Relaxed structures: amorphous Mo61Ti26Al13

A learned potential made each cell by melting and quenching, and DFT then relaxed it at 0 K.

A cell of the glass, with its volume free (Al12Mo59Ti25), relaxed in r2SCAN:
96
Lattice="11.5674 0 0 0 11.5674 0 0 0 11.5674" pbc="T T T"
Al 5.186 0.21 0.34
Ti 7.855 3.743 0.491
Mo 5.953 6.32 0.513
Mo 5.299 3.067 0.621
Ti 1.281 3.434 0.772
Mo 2.836 10.504 0.913
Mo 8.851 6.264 1.024
Mo 3.683 4.942 1.187
Mo 10.043 8.741 1.166
Al 9.941 11.403 1.335
Mo 1.009 0.774 1.521
Ti 3.064 7.451 1.506
Mo 5.326 8.975 1.545
Mo 10.596 2.624 1.642
Mo 7.345 10.556 1.655
Mo 0.294 6.099 1.753
Mo 3.25 1.777 2.144
Mo 0.672 9.469 2.254
Ti 6.349 1.753 2.369
Mo 6.693 4.933 2.633
Ti 7.698 7.563 2.716
Mo 8.693 1.656 2.907
Ti 9.526 4.702 2.928
Al 4.75 11.229 2.928
Al 4.642 3.567 3.398
Mo 4.928 6.593 3.371
Mo 10.378 7.422 3.469
Mo 3.069 9.289 3.492
Al 11.099 0.66 3.608
Ti 0.906 3.115 3.576
Mo 2.644 5.152 3.588
Ti 9.1 10.098 3.634
Mo 2.268 0.231 4.075
Mo 1.446 7.354 4.062
Ti 6.222 9.111 4.139
Mo 6.871 0.232 4.566
Ti 7.25 3.207 4.772
Mo 11.551 9.925 4.797
Ti 10.05 2.862 4.993
Mo 4.837 1.529 5.079
Ti 8.057 5.819 5.127
Ti 11.064 5.521 5.165
Ti 2.831 2.92 5.511
Mo 4.534 10.323 5.491
Mo 9.368 0.447 5.589
Ti 5.05 5.009 5.558
Mo 9.03 8.355 5.562
Ti 3.694 7.716 5.704
Mo 0.619 0.916 6.014
Al 2.151 5.636 6.206
Mo 0.344 7.766 6.379
Mo 7.461 10.203 6.487
Al 6.449 7.613 6.556
Mo 1.84 9.719 6.633
Mo 0.462 3.621 6.756
Mo 3.187 0.255 6.945
Mo 7.586 2.115 7.093
Mo 10.356 10.257 7.147
Mo 9.475 4.274 7.352
Al 5.778 0.268 7.511
Mo 6.944 5.004 7.54
Mo 9.458 6.868 7.562
Ti 4.866 2.858 7.659
Ti 10.35 1.769 7.752
Mo 4.594 6.151 7.85
Ti 4.618 9.363 8.025
Al 2.062 2.083 8.245
Mo 0.12 5.844 8.304
Mo 2.367 7.52 8.487
Ti 2.451 4.703 8.646
Mo 8.185 8.771 8.614
Mo 8.493 0.274 8.689
Mo 0.259 0.003 8.804
Mo 11.49 8.82 8.887
Al 2.303 10.037 9.44
Mo 4.042 0.386 9.526
Mo 6.132 7.389 9.466
Mo 8.607 3.123 9.558
Ti 0.184 3.34 9.583
Mo 6.259 1.87 9.741
Ti 5.801 4.539 9.925
Mo 8.254 5.822 9.895
Mo 6.59 10.48 9.88
Ti 3.459 3.064 10.489
Al 3.789 6.418 10.492
Mo 10.404 7.329 10.536
Mo 9.363 10.255 10.488
Mo 1.864 0.973 10.744
Mo 10.547 1.4 10.814
Mo 4.42 9.042 10.755
Mo 1.363 5.648 11.012
Mo 1.43 8.128 11.203
Ti 10.358 4.663 11.347
Al 0.27 10.447 11.274
Ti 7.61 8.354 11.419
Mo 7.877 1.067 11.546

A cell of the glass, with its volume free (Al14Mo61Ti26), relaxed in r2SCAN:
101
Lattice="11.7484 0 0 0 11.7484 0 0 0 11.7484" pbc="T T T"
Mo 6.235 6.319 0.273
Mo 0.849 1.717 0.393
Mo 1.81 4.148 0.399
Mo 9.522 6.756 0.557
Ti 9.592 9.374 0.576
Al 10.569 3.924 0.683
Ti 2.966 6.559 0.713
Mo 2.539 11.294 0.879
Mo 5.981 1.518 1.043
Mo 6.765 8.861 1.104
Al 4.02 8.92 1.403
Mo 4.691 4.352 1.602
Ti 7.838 4.586 1.56
Ti 0.461 5.889 1.754
Mo 1.326 9.216 1.775
Ti 7.976 11.506 1.845
Mo 10.09 1.848 2.224
Ti 3.093 2.303 2.183
Mo 11.098 11.12 2.206
Mo 4.708 11.51 2.299
Mo 8.081 7.298 2.666
Al 5.367 6.682 2.842
Ti 10.934 8.154 2.774
Mo 0.409 3.355 2.894
Mo 1.511 0.461 3.05
Mo 7.703 2.369 2.969
Mo 9.909 5.299 3.026
Mo 2.582 4.815 3.296
Ti 2.633 7.331 3.471
Ti 5.788 9.382 3.502
Ti 5.29 2.678 3.648
Mo 8.614 9.75 3.629
Ti 2.977 9.999 3.785
Mo 7.079 4.764 4.178
Ti 6.749 0.29 4.414
Ti 9.387 0.485 4.42
Mo 0.133 6.25 4.382
Al 9.749 3.201 4.496
Mo 11.345 10.306 4.699
Mo 4.219 0.605 4.773
Mo 11.716 1.438 4.775
Mo 2.489 2.458 4.944
Mo 4.523 5.168 5.025
Mo 6.993 7.204 5.03
Mo 9.804 8.128 5.133
Ti 0.383 4.059 5.623
Al 9.22 5.513 5.62
Mo 4.422 7.758 5.564
Al 1.855 11.499 5.73
Ti 1.435 8.637 5.873
Al 6.795 9.642 5.982
Mo 7.847 2.528 6.165
Mo 5.28 2.94 6.27
Mo 2.26 6.202 6.287
Mo 4.135 10.201 6.343
Ti 8.899 10.929 6.712
Mo 6.788 5.235 6.863
Mo 11.257 6.629 6.918
Mo 11.172 0.018 7.064
Mo 10.211 2.373 7.144
Al 2.855 3.825 7.14
Ti 6.263 0.559 7.277
Al 10.906 9.183 7.278
Ti 1.198 1.819 7.44
Mo 3.635 0.961 7.507
Mo 8.476 7.68 7.458
Mo 5.874 8.021 7.916
Mo 4.427 5.755 7.972
Al 3.207 8.238 7.998
Mo 0.401 4.586 8.202
Ti 9.352 5.009 8.209
Ti 1.686 10.563 8.297
Mo 7.489 3.039 8.692
Mo 7.123 10.213 8.785
Mo 8.809 0.854 8.93
Mo 4.88 3.128 8.858
Mo 0.78 7.996 8.921
Al 4.46 10.399 8.931
Mo 6.59 5.723 9.414
Mo 9.867 10.186 9.428
Mo 0.045 0.895 9.562
Ti 2.296 6.151 9.594
Mo 10.104 7.603 9.615
Ti 2.068 3.248 9.723
Mo 10.486 3.028 9.865
Mo 2.715 0.447 9.988
Al 6.067 1.025 9.984
Mo 4.721 7.764 10.418
Ti 7.706 8.204 10.395
Mo 11.637 5.44 10.511
Mo 8.673 5 10.714
Mo 2.587 9.146 10.677
Al 4.203 4.932 10.762
Ti 0.394 10.481 11.09
Mo 7.763 11.069 11.123
Ti 6.356 3.572 11.185
Mo 3.898 2.178 11.438
Mo 8.444 2.159 11.506
Ti 5.175 10.687 11.514
Mo 10.182 0.426 11.588
Al 0.296 7.798 11.599

A cell of the glass, with its volume free (Al12Mo60Ti26), relaxed in r2SCAN:
98
Lattice="11.6644 0 0 0 11.6644 0 0 0 11.6644" pbc="T T T"
Ti 0.922 2.258 0.064
Mo 6.052 10.003 0.191
Mo 7.036 0.814 0.315
Ti 5.167 2.936 0.305
Mo 2.381 7.202 0.674
Ti 9.902 1.354 0.764
Mo 8.003 3.301 0.825
Mo 0.15 9.206 0.782
Ti 8.904 10.226 0.875
Mo 7.058 7.87 1.193
Ti 2.948 10.051 1.162
Mo 2.383 4.289 1.312
Mo 10.959 3.859 1.429
Mo 8.631 5.805 1.64
Ti 0.091 6.417 1.632
Ti 5.112 5.847 1.679
Ti 0.487 11.65 1.688
Mo 3.048 1.332 1.802
Mo 5.323 0.041 2.055
Mo 9.654 8.16 2.609
Mo 4.604 8.354 2.632
Mo 6.122 2.271 2.842
Al 8.203 0.659 2.854
Mo 1.374 8.966 2.933
Mo 4.118 3.846 3.028
Mo 9.202 3.209 3.092
Mo 7.219 9.847 3.072
Ti 1.181 2.748 3.193
Al 6.911 4.638 3.34
Ti 2.671 6.442 3.335
Mo 10.239 10.414 3.318
Mo 7.219 7.184 3.782
Mo 9.661 5.823 3.943
Ti 4.065 10.695 3.882
Mo 1.46 11.576 3.867
Mo 10.657 1.14 3.953
Mo 0.564 5.129 4.16
Mo 3.622 1.691 4.466
Mo 5.023 6.242 4.817
Mo 0.262 7.575 4.766
Mo 6.068 0.642 4.908
Ti 3.051 8.8 5.074
Mo 6.101 9.049 5.167
Ti 8.186 2.104 5.322
Al 5.549 3.358 5.266
Al 10.455 3.558 5.32
Al 3.035 4.227 5.405
Ti 8.445 11.003 5.369
Ti 9.211 8.491 5.523
Mo 11.51 10.073 5.669
Mo 7.833 4.616 5.855
Mo 1.134 2.458 5.968
Ti 2.169 0.058 6.222
Mo 2.513 6.665 6.278
Mo 9.858 6.042 6.503
Mo 10.775 0.928 6.59
Mo 0.709 4.935 6.726
Al 7.171 6.964 6.715
Ti 4.84 11.022 6.813
Mo 5.083 5.142 7.193
Mo 4.838 8.092 7.213
Mo 3.897 2.22 7.283
Mo 6.688 2.742 7.513
Mo 2.56 9.306 7.557
Al 7.137 9.663 7.62
Mo 8.147 0.653 7.708
Mo 9.723 3.052 7.744
Ti 0.16 8.055 7.73
Mo 9.756 10.235 7.775
Mo 2.773 4.426 8.208
Al 0.61 10.965 8.28
Ti 1.066 2.274 8.595
Ti 9.299 7.663 8.709
Mo 3.117 0.149 8.805
Ti 8.052 5.071 8.826
Al 10.965 5.416 8.793
Mo 2.797 7.021 9.098
Ti 5.72 0.932 9.291
Al 5.618 6.64 9.262
Mo 5.433 3.868 9.386
Ti 4.839 9.74 9.397
Ti 10.483 0.822 9.581
Mo 7.949 2.341 10.001
Mo 8.174 11.057 10
Mo 2.029 9.315 10.134
Mo 7.237 8.587 10.154
Ti 10.74 9.84 10.209
Mo 3.116 2.601 10.341
Mo 10.33 3.162 10.293
Mo 0.175 7.379 10.474
Al 1.054 4.86 10.77
Mo 1.405 0.006 10.91
Mo 3.799 5.263 10.887
Mo 9.932 5.458 11.127
Mo 6.799 5.456 11.24
Al 4.14 0.251 11.273
Ti 4.529 7.871 11.418
Mo 9.403 7.799 11.589

A cell of the glass, with its volume free (Al14Mo62Ti26), relaxed in r2SCAN:
102
Lattice="11.8061 0 0 0 11.8061 0 0 0 11.8061" pbc="T T T"
Mo 4.812 4.719 0.092
Al 5.281 10.155 0.066
Mo 5.468 7.504 0.237
Ti 0.355 0.047 0.39
Mo 8.231 7.588 0.421
Mo 10.147 9.784 0.351
Mo 8.854 0.489 0.527
Al 4.152 2.136 0.465
Ti 7.327 2.793 0.516
Mo 9.252 4.737 0.651
Mo 2.884 8.957 0.654
Mo 10.724 7.005 0.908
Mo 2.96 11.408 1.437
Mo 6.719 5.428 1.621
Mo 1.528 6.692 1.583
Mo 7.552 10.372 1.743
Ti 2.621 4.128 1.76
Ti 0.468 9.346 1.875
Ti 5.699 0.549 2.133
Ti 11.536 4.62 2.241
Ti 0.481 1.956 2.284
Mo 9.721 2.41 2.365
Mo 4.709 9.326 2.426
Al 5.195 3.473 2.546
Mo 4.055 6.463 2.524
Al 10.379 11.286 2.522
Al 6.803 7.816 2.765
Ti 9.47 8.701 2.908
Mo 3.299 1.78 2.993
Ti 8.908 5.912 3.056
Mo 7.711 3.497 3.317
Mo 8.123 0.709 3.519
Mo 11.475 7.303 3.553
Mo 2.383 8.476 3.683
Mo 1.384 11.573 3.704
Mo 4.031 11.13 4.021
Mo 1.518 5.652 4.114
Ti 5.886 5.503 4.281
Mo 6.532 10.503 4.294
Mo 11.027 0.981 4.528
Mo 10.603 3.852 4.598
Mo 1.462 2.709 4.69
Mo 3.591 4.062 4.669
Mo 11.689 9.946 4.864
Mo 9.01 10.48 4.886
Ti 5.79 1.949 4.951
Mo 5.032 8.477 4.982
Al 7.974 7.511 5.128
Mo 8.996 2.026 5.609
Mo 10.372 6.179 5.608
Mo 3.318 1.099 5.715
Mo 7.851 4.719 5.734
Ti 3.372 6.575 5.903
Mo 2.565 9.762 5.897
Al 0.872 7.661 5.96
Al 1.094 0.18 6.439
Mo 0.858 4.808 6.493
Mo 10.098 8.59 6.486
Ti 5.056 11.142 6.496
Al 11.57 2.41 6.735
Mo 7.525 0.103 6.814
Al 5.968 6.58 6.751
Ti 6.993 9.275 6.873
Ti 10.413 11.607 6.936
Mo 4.62 3.983 7.139
Mo 7.207 2.556 7.434
Ti 9.738 4.338 7.396
Mo 2.379 2.571 7.558
Mo 4.523 8.648 7.633
Mo 0.283 9.772 7.831
Ti 8.593 7.095 8.052
Mo 5.007 1.394 8.176
Ti 11.435 6.638 8.222
Al 7.036 4.931 8.319
Mo 2.139 8.05 8.328
Ti 2.924 11.14 8.274
Mo 9.778 1.681 8.436
Al 8.837 10.133 8.468
Al 2.084 5.406 8.793
Mo 0.013 3.637 9.085
Ti 5.773 10.771 9.127
Mo 0.765 1.066 9.174
Ti 4.674 6.08 9.265
Al 6.484 8.077 9.598
Mo 7.816 0.958 9.753
Ti 5.788 3.168 9.865
Mo 8.672 3.448 9.851
Mo 10.317 8.422 9.972
Mo 10.5 11.38 10.036
Ti 2.993 3.322 10.121
Mo 3.804 8.866 10.058
Mo 10.056 5.73 10.189
Mo 1.081 10.15 10.374
Mo 0.753 7.621 10.748
Mo 3.231 11.729 10.734
Mo 7.168 5.56 10.85
Ti 7.906 10.085 10.93
Mo 5.965 0.645 11.174
Ti 10.623 2.409 11.308
Ti 0.604 4.902 11.35
Mo 3.027 6.326 11.306
Mo 1.536 2.213 11.679

A cell of the glass, with its volume free (Al12Mo60Ti26), relaxed in r2SCAN:
98
Lattice="11.6528 0 0 0 11.6528 0 0 0 11.6528" pbc="T T T"
Mo 2.077 9.326 0.129
Mo 4.724 5.294 0.195
Mo 2.58 0.255 0.309
Mo 5.166 7.965 0.361
Mo 7.237 3.191 0.605
Mo 9.734 4.296 0.589
Mo 7.315 0.237 0.7
Al 0.714 2.289 0.749
Ti 4.944 10.482 0.764
Ti 7.754 9.06 0.955
Ti 9.745 11.437 1.304
Mo 5.142 1.389 1.368
Ti 9.635 6.796 1.473
Mo 0.408 4.854 1.653
Ti 2.98 6.806 1.719
Mo 6.313 6.194 2.048
Mo 3.073 3.858 2.111
Mo 0.755 8.156 2.093
Mo 0.646 11.378 2.06
Mo 9.981 2.304 2.283
Al 2.943 10.004 2.639
Mo 2.876 1.387 2.689
Mo 10.121 9.287 2.702
Mo 7.851 4.264 2.872
Ti 5.433 8.75 2.98
Mo 7.673 1.33 3.135
Ti 5.334 3.179 3.285
Mo 7.935 10.296 3.357
Mo 5.275 11.559 3.381
Mo 0.539 2.698 3.545
Mo 10.18 4.927 3.506
Mo 1.517 5.555 3.829
Ti 8.063 7.453 3.767
Ti 10.601 0.221 3.961
Ti 4.423 5.59 3.975
Al 10.99 7.314 4.131
Mo 2.663 7.782 4.437
Mo 0.822 9.686 4.355
Mo 1.976 0.243 4.843
Ti 2.654 3.164 4.908
Ti 9.432 2.948 5.159
Mo 7.155 5.2 5.174
Ti 3.81 9.92 5.279
Mo 6.895 2.227 5.415
Al 5.215 7.639 5.466
Mo 9.809 9.275 5.53
Ti 6.439 10.341 5.539
Al 8.583 0.224 5.665
Al 4.551 1.077 5.687
Mo 0.235 4.685 5.804
Mo 9.636 6.079 6.03
Mo 0.188 2.104 6.141
Mo 4.681 3.879 6.166
Mo 2.802 5.732 6.314
Ti 0.688 7.62 6.417
Mo 7.775 7.712 6.4
Mo 11.032 11.364 6.47
Ti 1.738 10.035 7.085
Al 2.388 1.131 7.355
Ti 5.578 5.884 7.368
Ti 7.444 3.541 7.48
Mo 5.979 8.885 7.705
Mo 6.705 0.426 7.771
Ti 10.421 4.134 7.764
Mo 3.312 7.775 7.793
Ti 8.464 10.164 7.774
Mo 4.253 10.972 7.75
Ti 1.828 3.598 7.856
Mo 9.183 1.586 8.012
Al 10.147 7.86 8.007
Mo 4.775 2.317 8.214
Mo 7.98 6.119 8.494
Ti 1.007 5.988 8.673
Mo 10.982 10.278 8.708
Ti 11.572 1.414 8.824
Mo 3.736 4.993 9.055
Mo 0.959 8.477 9.412
Al 1.963 11.136 9.47
Mo 5.568 7.208 9.682
Al 8.717 3.895 9.805
Mo 6.154 4.395 9.775
Mo 3.851 9.392 9.828
Mo 7.06 1.754 9.988
Mo 2.198 2.087 9.983
Mo 8.316 8.334 10.049
Ti 6.505 10.238 10.092
Mo 4.704 0.466 10.155
Mo 11.485 3.945 10.151
Mo 10.066 6.266 10.151
Mo 9.09 11.127 10.342
Al 2.962 7.03 10.548
Mo 9.604 1.869 11.116
Mo 4.386 2.842 11.069
Al 0.031 11.591 11.102
Ti 2.111 4.576 11.176
Mo 7.592 5.99 11.45
Mo 0.464 6.766 11.549
Ti 10.685 9.07 11.531

A cell of the glass, with its volume free (Al14Mo62Ti26), relaxed in r2SCAN:
102
Lattice="11.7984 0 0 0 11.7984 0 0 0 11.7984" pbc="T T T"
Ti 6.792 4.148 0.045
Al 9.471 5.135 0.039
Ti 1.333 11.381 0.429
Mo 4.505 3.227 0.514
Mo 0.646 8.913 0.522
Ti 11.039 1.319 0.822
Ti 4.584 6.099 0.799
Mo 0.037 6.317 0.881
Mo 3.477 8.881 0.915
Mo 6.222 1.058 1.062
Mo 2.084 2.362 1.101
Al 9.307 8.191 1.471
Mo 2.154 4.806 1.592
Mo 6.273 8.319 1.699
Mo 7.676 10.501 1.872
Al 4.833 10.836 2.051
Mo 7.509 5.937 2.166
Mo 8.634 0.996 2.281
Mo 9.351 3.402 2.279
Mo 2.163 7.169 2.25
Ti 10.727 10.747 2.371
Ti 6.795 3.142 2.589
Ti 0.112 3.486 2.633
Mo 10.107 5.848 2.799
Mo 4.158 1.753 2.901
Ti 1.655 9.901 2.867
Al 11.546 7.986 3.027
Mo 1.494 0.962 3.075
Mo 4.89 4.964 3.093
Ti 4.083 8.027 3.401
Ti 6.172 0.591 3.994
Mo 2.752 3.666 3.974
Al 10.711 1.258 4.076
Ti 8.553 8.098 4.123
Mo 6.179 9.555 4.098
Ti 0.879 5.637 4.198
Mo 3.576 10.72 4.369
Mo 8.669 10.971 4.449
Mo 7.854 5.071 4.509
Mo 8.217 2.139 4.802
Ti 10.277 3.942 4.756
Mo 5.95 6.782 4.832
Al 11.028 9.66 4.795
Mo 5.458 3.377 4.969
Mo 1.72 8.219 5.094
Mo 0.996 11.586 5.159
Mo 10.634 6.937 5.421
Mo 0.862 2.803 5.46
Mo 3.447 1.209 5.574
Mo 3.549 5.991 5.792
Al 4.194 8.645 5.958
Mo 5.234 11.14 6.35
Mo 8.102 0.206 6.535
Mo 6.809 9.037 6.509
Ti 7.91 6.515 6.676
Mo 9.245 9.196 6.686
Mo 3.232 3.335 6.892
Mo 8.163 3.536 6.926
Mo 10.614 2.165 6.958
Ti 0.989 6.094 7.035
Mo 2.446 10.471 7.036
Ti 10.879 11.483 7.023
Mo 10.493 4.783 7.146
Ti 0.085 8.975 7.18
Ti 5.986 1.827 7.273
Al 5.668 4.626 7.305
Al 1.438 1.107 7.621
Mo 5.212 7.093 7.817
Mo 10.168 7.258 8.148
Mo 2.597 8.049 8.078
Mo 3.062 5.462 8.51
Mo 4.764 9.567 8.481
Mo 0.982 3.508 8.6
Ti 6.916 10.946 8.718
Ti 3.948 0.364 8.759
Mo 8.607 1.298 8.779
Ti 7.445 8.085 8.983
Ti 9.78 10.093 9.125
Al 7.016 3.422 9.284
Mo 8.339 5.668 9.272
Ti 9.859 3.538 9.392
Mo 0.76 10.706 9.357
Mo 4.251 2.924 9.457
Mo 11.101 1.114 9.708
Mo 0.427 8.157 9.717
Ti 11.684 5.575 9.861
Mo 5.153 5.35 10.055
Mo 6.159 1.269 10.327
Mo 1.698 1.596 10.343
Ti 2.899 9.878 10.436
Ti 9.9 7.679 10.738
Al 5.045 8.002 10.651
Al 2.423 4.283 10.833
Al 2.467 6.982 11.046
Mo 8.386 0.012 11.211
Mo 7.806 9.309 11.184
Mo 5.595 10.584 11.233
Mo 11.683 3.506 11.479
Mo 8.787 2.45 11.573
Mo 7.274 6.829 11.57
Al 3.837 0.644 11.686
Mo 10.444 10.353 11.653
